Relaxed structures from a DFT study of As on Ga's site at the Ga core of the 30° Shockley partial in GaAs (F-43m)

They can include metastable forms and reference structures, such as a clean host or a free molecule. Learned potentials proposed many of the starting structures, and made any amorphous part.

The defect in the perfect supercell (As289Ga287, charge -2), relaxed in r2SCAN:
576
Lattice="20.8284 -19.6372 0 20.8284 19.6372 0 0 0 16.0337" pbc="T T T"
As 20.826 -17.181 0
Ga 23.138 -16.365 0
As 16.197 -13.908 0
As 23.138 -13.911 0.001
Ga 18.511 -13.091 0
Ga 25.453 -13.091 -0.001
As 11.57 -10.634 0
As 18.511 -10.636 0
As 25.451 -10.637 0.002
Ga 13.883 -9.816 0
Ga 20.826 -9.82 0
As 13.884 -7.361 0
As 20.822 -7.365 -0.001
As 27.737 -7.364 0.02
Ga 9.257 -6.542 0
Ga 16.198 -6.543 -0.001
Ga 23.138 -6.547 -0.001
Ga 30.035 -6.514 0.019
As 9.257 -4.087 0
As 16.2 -4.089 -0.001
As 23.144 -4.092 0
As 30.108 -4.066 0.001
Ga 4.626 -3.27 0.001
Ga 11.571 -3.268 0
Ga 18.516 -3.274 0
Ga 25.463 -3.277 0
As 4.628 -0.816 0
As 11.572 -0.815 0
As 18.517 -0.821 0
As 25.46 -0.82 -0.001
As 32.398 -0.826 -0.001
As 39.342 -0.815 -0.001
Ga 6.941 0.004 0.001
Ga 13.886 0.006 -0.001
Ga 20.831 0 0
Ga 41.651 0 0
As 6.943 2.456 0
As 13.886 2.459 -0.001
As 20.831 2.454 0
As 27.773 2.455 0
As 34.712 2.456 0.001
Ga 9.258 3.28 0.001
Ga 16.202 3.275 0.002
Ga 23.145 3.273 0
Ga 30.088 3.275 -0.001
As 16.202 5.722 0
As 23.144 5.728 0
As 30.084 5.732 0
Ga 18.512 6.549 0.001
Ga 25.457 6.547 0
Ga 32.399 6.548 0
Ga 11.572 6.571 0.001
As 18.516 9.003 0.003
As 25.458 9.002 0
Ga 13.906 9.824 0.029
Ga 20.827 9.821 0.003
Ga 27.77 9.822 0
As 20.835 12.275 0.001
As 27.773 12.277 0
Ga 16.255 13.123 0.03
Ga 23.144 13.092 0.001
As 23.143 15.547 0
As 14.011 12.236 0.169
Ga 19.665 -16.367 2.004
As 19.666 -13.911 2.005
As 26.615 -13.906 2.003
Ga 15.04 -13.09 2.004
Ga 21.98 -13.093 2.005
As 15.04 -10.635 2.004
As 21.979 -10.639 2.006
As 28.928 -10.63 2
Ga 10.413 -9.816 2.004
Ga 17.354 -9.817 2.004
Ga 24.294 -9.819 2.005
As 10.415 -7.361 2.003
As 17.353 -7.363 2.004
As 24.275 -7.365 2.013
As 31.246 -7.355 1.993
Ga 12.727 -6.542 2.003
Ga 19.668 -6.548 2.005
Ga 26.587 -6.549 2.013
Ga 33.564 -6.515 2.03
As 5.786 -4.088 2.004
As 12.728 -4.088 2.004
As 19.672 -4.094 2.004
As 26.618 -4.091 2.005
As 33.544 -4.066 1.982
Ga 8.099 -3.269 2.005
Ga 15.043 -3.269 2.004
Ga 21.988 -3.274 2.004
Ga 28.94 -3.27 1.995
Ga 35.867 -3.284 1.998
As 1.158 -0.816 2.004
As 8.1 -0.816 2.004
As 15.044 -0.816 2.003
As 21.988 -0.82 2.003
As 28.928 -0.814 2.006
As 35.866 -0.821 1.999
Ga 3.469 0.003 2.005
Ga 10.414 0.004 2.006
Ga 17.36 -0.001 2.004
Ga 24.305 -0.002 2.003
Ga 31.249 0 1.995
Ga 38.177 -0.004 2.002
As 3.471 2.457 2.004
As 10.415 2.455 2.005
As 17.36 2.45 2.004
As 24.303 2.454 2.004
As 31.24 2.46 2.005
As 38.181 2.454 2.004
Ga 5.785 3.278 2.004
Ga 12.73 3.279 2.004
Ga 19.673 3.273 2.005
Ga 26.617 3.273 2.004
Ga 33.555 3.273 2.003
As 12.732 5.728 2.002
As 19.674 5.727 2.004
As 26.616 5.729 2.004
As 33.554 5.73 2.005
Ga 15.059 6.52 2.026
Ga 21.987 6.547 2.005
Ga 28.928 6.549 2.004
Ga 8.104 6.554 2.001
As 15.06 8.955 2.023
As 21.989 9.001 2.005
As 28.928 9.004 2.003
Ga 10.42 9.825 1.997
Ga 17.355 9.813 2.013
Ga 24.301 9.821 2.006
As 17.398 12.27 2.022
As 24.304 12.275 2.005
Ga 19.698 13.088 2.022
Ga 26.615 13.095 2.004
As 19.672 15.546 2.001
Ga 21.981 16.366 2.005
As 20.826 -17.183 4.008
Ga 23.139 -16.363 4.008
As 16.196 -13.91 4.009
As 23.141 -13.909 4.008
Ga 18.509 -13.092 4.009
Ga 25.457 -13.088 4.007
As 11.569 -10.634 4.008
As 18.508 -10.637 4.009
As 25.456 -10.634 4.008
Ga 13.882 -9.816 4.008
Ga 20.823 -9.82 4.01
Ga 27.774 -9.814 4.006
As 13.882 -7.362 4.008
As 20.816 -7.365 4.013
As 27.769 -7.36 4.007
Ga 9.26 -6.542 4.007
Ga 16.194 -6.544 4.007
Ga 23.128 -6.546 4.015
Ga 30.092 -6.546 3.999
As 9.258 -4.088 4.008
As 16.199 -4.09 4.008
As 23.143 -4.091 4.009
As 30.088 -4.088 4.005
As 37.027 -4.094 4.007
Ga 4.628 -3.269 4.009
Ga 11.572 -3.269 4.009
Ga 18.515 -3.276 4.007
Ga 25.462 -3.273 4.006
Ga 32.406 -3.27 3.998
As 4.63 -0.815 4.009
As 11.573 -0.816 4.009
As 18.518 -0.825 4.005
As 25.458 -0.817 4.009
As 32.396 -0.813 4.008
As 39.339 -0.82 4.007
Ga 6.943 0.006 4.009
Ga 13.887 0.003 4.008
Ga 20.831 -0.001 4.007
Ga 27.775 0.001 4.008
Ga 34.712 -0.005 4.004
As 6.944 2.459 4.008
As 13.888 2.455 4.008
As 20.832 2.452 4.007
As 27.772 2.457 4.01
As 34.71 2.454 4.008
Ga 9.259 3.281 4.008
Ga 16.209 3.257 4.019
Ga 23.146 3.272 4.008
Ga 30.086 3.278 4.008
Ga 37.023 3.271 4.008
As 9.26 5.733 4.007
As 16.214 5.703 4.022
As 23.146 5.727 4.007
As 30.083 5.734 4.01
Ga 18.52 6.543 4.012
Ga 25.459 6.547 4.008
Ga 32.397 6.548 4.008
Ga 11.577 6.554 4.005
As 11.577 9.007 4.007
As 18.524 8.997 4.012
As 25.461 9.002 4.008
Ga 13.899 9.815 4.003
Ga 20.835 9.816 4.013
Ga 27.772 9.823 4.008
As 13.887 12.272 4.016
As 20.854 12.271 4.021
As 27.777 12.278 4.006
Ga 16.203 13.087 4.005
Ga 23.158 13.093 4.017
As 23.145 15.548 4.008
Ga 18.511 16.359 4.006
Ga 20.823 19.635 4.008
Ga 19.666 -16.366 6.013
As 19.668 -13.91 6.012
As 26.615 -13.906 6.012
Ga 15.038 -13.091 6.013
Ga 21.983 -13.091 6.013
As 15.038 -10.636 6.012
As 21.982 -10.637 6.012
As 28.931 -10.631 6.013
Ga 10.413 -9.815 6.013
Ga 17.351 -9.818 6.012
Ga 24.298 -9.816 6.012
As 10.415 -7.36 6.013
As 17.346 -7.364 6.012
As 24.296 -7.362 6.012
As 31.242 -7.359 6.011
Ga 33.566 -6.551 6.011
Ga 12.727 -6.543 6.013
Ga 19.657 -6.546 6.012
Ga 26.617 -6.546 6.012
As 5.789 -4.087 6.013
As 12.728 -4.089 6.013
As 19.67 -4.092 6.013
As 26.615 -4.09 6.012
As 33.551 -4.09 6.012
Ga 8.101 -3.267 6.013
Ga 15.043 -3.271 6.013
Ga 21.986 -3.272 6.012
Ga 28.934 -3.276 6.012
Ga 35.867 -3.28 6.013
As 1.156 -0.818 6.013
As 8.102 -0.813 6.013
As 15.045 -0.819 6.012
As 21.986 -0.818 6.012
As 28.929 -0.818 6.012
As 35.867 -0.821 6.012
Ga 3.468 0.002 6.013
Ga 10.416 0.007 6.013
Ga 17.364 -0.014 6.014
Ga 24.302 0.001 6.013
Ga 31.243 0.004 6.012
Ga 38.18 -0.005 6.013
As 17.369 2.433 6.015
As 3.47 2.457 6.013
As 10.417 2.46 6.013
As 24.301 2.456 6.012
As 31.239 2.46 6.012
As 38.181 2.453 6.012
Ga 5.785 3.278 6.013
Ga 12.733 3.279 6.013
Ga 19.677 3.269 6.014
Ga 26.616 3.275 6.013
Ga 33.554 3.272 6.013
As 12.732 5.731 6.012
As 19.68 5.723 6.014
As 26.615 5.73 6.013
As 33.553 5.729 6.012
Ga 15.05 6.545 6.013
Ga 21.992 6.543 6.014
Ga 8.104 6.553 6.013
Ga 28.927 6.553 6.013
As 15.045 9 6.015
As 21.996 8.997 6.015
As 28.928 9.007 6.012
Ga 10.422 9.825 6.013
Ga 17.36 9.817 6.014
Ga 24.306 9.819 6.014
As 17.361 12.272 6.014
As 24.321 12.274 6.014
Ga 19.675 13.089 6.013
Ga 26.627 13.096 6.014
As 19.671 15.545 6.013
Ga 21.984 16.363 6.013
As 20.825 -17.183 8.017
Ga 23.139 -16.364 8.017
As 16.195 -13.91 8.016
As 23.141 -13.909 8.016
Ga 18.509 -13.092 8.016
Ga 25.456 -13.088 8.017
As 11.57 -10.634 8.017
As 18.508 -10.637 8.015
As 25.455 -10.634 8.015
Ga 13.883 -9.816 8.018
Ga 20.822 -9.819 8.015
Ga 27.773 -9.814 8.019
As 13.883 -7.362 8.018
As 20.814 -7.365 8.011
As 27.768 -7.36 8.016
Ga 9.26 -6.542 8.019
Ga 16.195 -6.544 8.018
Ga 23.127 -6.546 8.008
Ga 30.091 -6.546 8.023
As 9.258 -4.088 8.017
As 16.199 -4.09 8.017
As 23.142 -4.091 8.015
As 30.088 -4.088 8.018
As 37.026 -4.093 8.019
Ga 4.628 -3.269 8.017
Ga 11.572 -3.269 8.017
Ga 18.516 -3.277 8.019
Ga 25.461 -3.273 8.018
Ga 32.405 -3.268 8.026
As 4.629 -0.815 8.017
As 11.573 -0.816 8.017
As 18.519 -0.825 8.02
As 25.458 -0.817 8.015
As 32.395 -0.812 8.015
As 39.339 -0.82 8.018
Ga 6.943 0.005 8.017
Ga 13.888 0.003 8.016
Ga 20.832 -0.002 8.018
Ga 27.774 0.001 8.017
Ga 34.712 -0.004 8.02
As 6.944 2.459 8.017
As 13.888 2.455 8.018
As 20.833 2.452 8.019
As 27.771 2.457 8.016
As 34.711 2.454 8.017
Ga 9.259 3.281 8.018
Ga 16.209 3.259 8.011
Ga 23.147 3.272 8.019
Ga 30.085 3.279 8.017
Ga 37.023 3.271 8.017
As 9.26 5.733 8.018
As 16.213 5.705 8.005
As 23.147 5.726 8.019
As 30.083 5.734 8.015
Ga 18.519 6.545 8.015
Ga 25.46 6.547 8.019
Ga 32.398 6.548 8.017
Ga 11.577 6.554 8.019
As 11.576 9.007 8.019
As 18.521 8.999 8.018
As 25.462 9.001 8.019
Ga 13.899 9.816 8.029
Ga 20.833 9.817 8.015
Ga 27.773 9.822 8.018
As 13.885 12.273 8.007
As 20.851 12.272 8.007
As 27.778 12.277 8.02
Ga 16.201 13.087 8.023
Ga 23.156 13.093 8.011
As 23.145 15.548 8.018
Ga 18.51 16.359 8.019
Ga 20.823 19.635 8.018
Ga 19.665 -16.366 10.021
As 19.666 -13.911 10.02
As 26.614 -13.906 10.021
Ga 15.04 -13.09 10.021
Ga 21.979 -13.093 10.02
As 15.04 -10.634 10.021
As 21.978 -10.639 10.018
As 28.927 -10.63 10.024
Ga 10.414 -9.816 10.022
Ga 17.354 -9.817 10.021
Ga 24.292 -9.82 10.019
As 10.416 -7.361 10.023
As 17.354 -7.363 10.021
As 24.273 -7.365 10.009
As 31.243 -7.355 10.03
Ga 12.728 -6.542 10.022
Ga 19.669 -6.548 10.022
Ga 26.583 -6.548 10.009
Ga 33.558 -6.509 9.99
As 5.786 -4.088 10.021
As 12.729 -4.088 10.022
As 19.673 -4.094 10.023
As 26.617 -4.09 10.018
As 33.542 -4.063 10.042
Ga 8.099 -3.269 10.021
Ga 15.043 -3.269 10.022
Ga 21.988 -3.275 10.021
Ga 28.939 -3.269 10.028
Ga 35.866 -3.284 10.028
As 1.157 -0.816 10.022
As 8.1 -0.816 10.021
As 15.044 -0.816 10.022
As 21.989 -0.82 10.022
As 28.929 -0.813 10.018
As 35.866 -0.821 10.025
Ga 3.469 0.003 10.021
Ga 10.414 0.004 10.02
Ga 17.36 -0.001 10.022
Ga 24.305 -0.002 10.023
Ga 31.248 0.002 10.029
Ga 38.177 -0.004 10.023
As 3.47 2.457 10.021
As 10.414 2.456 10.022
As 17.359 2.451 10.024
As 24.303 2.453 10.023
As 31.24 2.46 10.018
As 38.181 2.454 10.021
Ga 5.785 3.277 10.022
Ga 12.729 3.279 10.022
Ga 19.673 3.273 10.022
Ga 26.618 3.272 10.022
Ga 33.555 3.274 10.022
As 12.732 5.727 10.021
As 19.674 5.727 10.023
As 26.616 5.729 10.023
As 33.555 5.731 10.02
Ga 15.058 6.524 10.002
Ga 21.987 6.547 10.022
Ga 28.929 6.549 10.022
Ga 8.103 6.553 10.025
As 15.052 8.961 10.017
As 21.988 9.001 10.022
As 28.929 9.004 10.023
Ga 10.42 9.824 10.029
Ga 17.349 9.815 10.018
Ga 24.3 9.82 10.022
As 17.394 12.273 10.01
As 24.304 12.275 10.022
Ga 19.695 13.089 10.007
Ga 26.615 13.095 10.022
As 19.671 15.547 10.025
Ga 21.98 16.366 10.022
As 14.013 12.239 11.839
Ga 20.823 -19.635 12.026
As 20.825 -17.181 12.025
Ga 23.137 -16.364 12.025
As 16.198 -13.907 12.025
As 23.137 -13.91 12.024
Ga 18.511 -13.091 12.025
Ga 25.451 -13.091 12.025
As 11.571 -10.634 12.026
As 18.511 -10.636 12.024
As 25.449 -10.638 12.022
Ga 13.884 -9.816 12.025
Ga 20.826 -9.82 12.025
Ga 27.767 -9.82 12.034
As 13.884 -7.362 12.026
As 20.824 -7.366 12.026
As 27.73 -7.365 12.002
Ga 9.257 -6.541 12.026
Ga 16.198 -6.544 12.025
Ga 23.139 -6.548 12.025
Ga 30.028 -6.514 11.999
As 9.257 -4.087 12.025
As 16.2 -4.09 12.025
As 23.144 -4.092 12.025
As 30.106 -4.067 12.023
As 37.019 -4.064 12.048
Ga 4.625 -3.272 12.025
Ga 11.571 -3.267 12.026
Ga 18.516 -3.274 12.026
Ga 25.463 -3.277 12.024
As 4.627 -0.818 12.025
As 11.572 -0.814 12.025
As 18.517 -0.821 12.026
As 25.461 -0.82 12.025
As 32.399 -0.823 12.024
As 39.342 -0.812 12.026
Ga 6.94 0.003 12.025
Ga 13.886 0.007 12.026
Ga 20.831 0 12.025
Ga 27.779 -0.002 12.028
Ga 34.707 -0.002 12.035
As 6.941 2.455 12.025
As 13.886 2.46 12.027
As 20.831 2.454 12.026
As 27.774 2.455 12.026
As 34.713 2.457 12.024
Ga 9.256 3.279 12.026
Ga 16.203 3.275 12.028
Ga 23.145 3.273 12.026
Ga 30.089 3.274 12.025
Ga 37.025 3.273 12.027
As 9.257 5.727 12.027
As 16.202 5.723 12.025
As 23.144 5.728 12.026
As 30.085 5.731 12.026
Ga 18.512 6.549 12.026
Ga 25.458 6.547 12.026
Ga 32.399 6.547 12.026
Ga 11.57 6.568 12.021
As 11.572 9.02 12.035
As 18.515 9.003 12.025
As 25.458 9.002 12.026
Ga 13.896 9.83 12.016
Ga 20.826 9.82 12.025
Ga 27.77 9.822 12.026
As 20.835 12.274 12.025
As 27.773 12.277 12.026
Ga 16.254 13.129 12.003
Ga 23.143 13.092 12.027
As 23.142 15.547 12.025
Ga 18.501 16.37 12.029
Ga 32.461 -3.286 12.136
Ga 19.668 -16.36 14.03
As 19.67 -13.905 14.029
As 26.593 -13.931 14.028
Ga 15.041 -13.091 14.03
Ga 21.984 -13.089 14.03
As 28.904 -10.677 14.028
As 15.04 -10.635 14.03
As 21.983 -10.636 14.029
Ga 10.413 -9.815 14.03
Ga 17.355 -9.818 14.029
Ga 24.299 -9.818 14.029
Ga 31.211 -9.803 14.031
As 33.556 -7.453 14.018
As 10.414 -7.36 14.03
As 17.353 -7.363 14.029
As 24.295 -7.363 14.029
As 31.005 -7.395 14.023
Ga 12.727 -6.542 14.03
Ga 19.668 -6.547 14.029
Ga 26.614 -6.548 14.029
As 33.557 -4.337 14.026
As 5.786 -4.088 14.03
As 12.728 -4.088 14.03
As 19.672 -4.092 14.03
As 26.617 -4.092 14.029
Ga 8.099 -3.268 14.03
Ga 15.043 -3.269 14.03
Ga 21.989 -3.275 14.029
Ga 28.938 -3.282 14.03
Ga 35.743 -3.288 14.031
As 1.151 -0.822 14.03
As 8.1 -0.814 14.03
As 15.044 -0.816 14.029
As 21.988 -0.82 14.029
As 28.935 -0.82 14.029
As 35.871 -0.824 14.028
Ga 3.462 -0.007 14.03
Ga 10.415 0.008 14.03
Ga 17.36 0 14.03
Ga 24.305 -0.002 14.029
Ga 31.255 -0.001 14.029
Ga 38.173 0.001 14.03
As 3.46 2.445 14.029
As 10.416 2.46 14.03
As 17.36 2.451 14.032
As 24.302 2.454 14.03
As 31.241 2.457 14.029
As 38.186 2.459 14.029
Ga 5.772 3.26 14.03
Ga 12.729 3.29 14.03
Ga 19.672 3.275 14.03
Ga 26.617 3.273 14.03
Ga 33.556 3.272 14.03
As 12.73 5.742 14.028
As 19.672 5.728 14.03
As 26.615 5.729 14.03
As 33.556 5.73 14.03
Ga 8.073 6.524 14.03
Ga 21.985 6.548 14.03
Ga 28.928 6.549 14.029
Ga 15.05 6.563 14.03
As 15.039 9.013 14.035
As 21.986 9.002 14.031
As 28.928 9.004 14.029
Ga 17.351 9.82 14.031
Ga 24.298 9.821 14.031
As 17.359 12.278 14.032
As 24.305 12.275 14.031
Ga 19.668 13.09 14.03
Ga 26.615 13.095 14.03
As 19.667 15.546 14.029
Ga 21.977 16.36 14.03
Ga 32.464 -3.289 15.922
Ga 27.769 -9.821 16.024
As 37.019 -4.068 16.013
Ga 27.778 -0.003 16.03
Ga 34.707 -0.003 16.023
Ga 37.024 3.273 16.032
As 9.258 5.729 16.031
As 11.576 9.023 16.026
Ga 18.501 16.367 16.031
